Relaxed structures: Im-3m Li(110) on Pm-3m YPt3(111)

10 cells of Li(110) on 3 of YPt3(111), with [1-13] along [10-1]; the film is strained by +1.9% and −0.1% in the plane and −0.9% along its normal. The learned potential PET-MAD placed the film on the substrate, for up to three pairs of terminations. DFT then relaxed up to 6 Å on each side of the interface, with the rest of the substrate held and the rest of the film rigid, and the same atoms of each slab alone.

The interface (Li50Pt45Y15), relaxed in r2SCAN+rVV10:
110
Lattice="5.7816 0 0 -2.8908 15.0211 0 0 0 34.56" pbc="T T F"
Y -0.003 3.342 6.56
Y 2.888 8.349 6.56
Y -0.003 13.356 6.56
Pt 1.435 0.833 6.787
Pt 4.347 0.832 6.787
Pt 2.889 3.358 6.788
Pt 1.456 5.839 6.787
Pt 4.326 5.84 6.787
Pt -0.002 8.365 6.788
Pt -1.435 10.846 6.787
Pt 1.435 10.847 6.787
Pt 2.889 13.372 6.788
Y 0 0.002 9.1
Pt 1.426 2.517 9.092
Pt 4.354 2.518 9.092
Pt 0 4.988 9.092
Y 2.891 5.009 9.1
Pt 1.463 7.525 9.092
Pt 4.317 7.524 9.092
Y 0 10.016 9.1
Pt 2.89 9.995 9.092
Pt -1.427 12.532 9.092
Pt 1.426 12.531 9.092
Pt 0 15.002 9.092
Pt 0 1.669 11.442
Y 2.891 1.669 11.442
Pt 1.445 4.173 11.442
Pt 4.336 4.173 11.442
Y 0 6.676 11.442
Pt 2.891 6.676 11.442
Pt -1.445 9.18 11.442
Pt 1.445 9.18 11.442
Pt 0 11.683 11.442
Y 2.891 11.683 11.442
Pt -1.445 14.187 11.442
Pt 1.445 14.187 11.442
Pt 1.458 0.833 13.774
Pt 4.321 0.837 13.774
Y -0.026 3.341 13.831
Pt 2.878 3.331 13.788
Pt 1.452 5.849 13.796
Pt 4.333 5.839 13.787
Pt 0.002 8.328 13.808
Pt -1.455 10.848 13.8
Pt 1.44 10.832 13.767
Pt 2.907 13.345 13.751
Y 2.883 8.333 13.879
Y 0.013 13.36 13.866
Y 2.884 14.996 16.022
Pt 1.386 2.493 16.133
Y 2.929 4.95 16.102
Y -0.021 10.037 16.084
Pt 1.573 12.45 16.119
Pt 4.253 2.411 16.232
Pt 0.044 5.049 16.163
Pt -1.396 7.466 16.203
Pt 2.884 10.022 16.225
Pt -1.395 12.55 16.228
Pt 2.88 0.012 16.377
Pt 1.466 7.505 16.379
Li -0.186 3.436 18.119
Li -0.261 6.501 18.205
Li 3.688 8.709 18.24
Li 3.103 11.671 18.178
Li 0.44 12.867 18.196
Li 2.447 2.337 18.266
Li 4.319 0.693 18.505
Li 1.207 9.043 18.544
Li 2.407 6.41 18.597
Li -1.372 14.525 18.558
Li 0.359 1.648 20.827
Li 3.602 3.326 20.814
Li 0.952 4.7 20.843
Li 2.498 13.705 20.809
Li 4.163 6.326 20.95
Li -1.138 9.265 20.892
Li 1.988 10.702 20.917
Li -0.65 12.246 20.879
Li 2.917 0.277 21.043
Li 1.468 7.691 21.076
Li 4.507 0.977 23.347
Li 1.905 2.479 23.347
Li -0.696 3.981 23.347
Li 2.484 5.483 23.347
Li -0.118 6.985 23.347
Li 3.062 8.487 23.347
Li 0.46 9.99 23.347
Li -2.142 11.492 23.347
Li 1.038 12.994 23.347
Li -1.564 14.496 23.347
Li 2.922 0.217 25.748
Li 0.321 1.719 25.748
Li 3.501 3.221 25.748
Li 0.899 4.723 25.748
Li 4.079 6.225 25.748
Li 1.477 7.727 25.748
Li -1.125 9.229 25.748
Li 2.055 10.731 25.748
Li -0.546 12.233 25.748
Li 2.633 13.736 25.748
Li 4.508 0.973 28.096
Li 1.907 2.475 28.096
Li -0.695 3.977 28.096
Li 2.485 5.479 28.096
Li -0.117 6.981 28.096
Li 3.063 8.484 28.096
Li 0.461 9.986 28.096
Li -2.141 11.488 28.096
Li 1.039 12.99 28.096
Li -1.562 14.492 28.096

The strained slab of Im-3m Li(110) alone (Li50), relaxed in r2SCAN+rVV10:
50
Lattice="5.7816 0 0 -2.8908 15.0211 0 0 0 23.04" pbc="T T F"
Li 4.501 0.983 6.773
Li 1.899 2.485 6.773
Li -0.703 3.987 6.773
Li 2.477 5.489 6.773
Li -0.124 6.991 6.773
Li 3.055 8.493 6.773
Li 0.454 9.995 6.773
Li -2.148 11.497 6.773
Li 1.032 12.999 6.773
Li -1.57 14.502 6.773
Li 2.914 0.228 9.12
Li 0.312 1.73 9.12
Li 3.492 3.232 9.12
Li 0.891 4.734 9.12
Li 4.07 6.237 9.12
Li 1.469 7.739 9.12
Li -1.133 9.241 9.12
Li 2.047 10.743 9.12
Li -0.555 12.245 9.12
Li 2.625 13.747 9.12
Li 4.501 0.985 11.517
Li 1.899 2.487 11.517
Li -0.703 3.989 11.517
Li 2.477 5.491 11.517
Li -0.125 6.993 11.517
Li 3.055 8.495 11.517
Li 0.453 9.998 11.517
Li -2.148 11.5 11.517
Li 1.032 13.002 11.517
Li -1.57 14.504 11.517
Li 2.916 0.225 13.918
Li 0.314 1.727 13.918
Li 3.494 3.229 13.918
Li 0.892 4.731 13.918
Li 4.072 6.233 13.918
Li 1.47 7.735 13.918
Li -1.131 9.237 13.918
Li 2.049 10.739 13.918
Li -0.553 12.242 13.918
Li 2.627 13.744 13.918
Li 4.502 0.981 16.267
Li 1.9 2.483 16.267
Li -0.702 3.985 16.267
Li 2.478 5.487 16.267
Li -0.124 6.99 16.267
Li 3.056 8.492 16.267
Li 0.454 9.994 16.267
Li -2.147 11.496 16.267
Li 1.033 12.998 16.267
Li -1.569 14.5 16.267
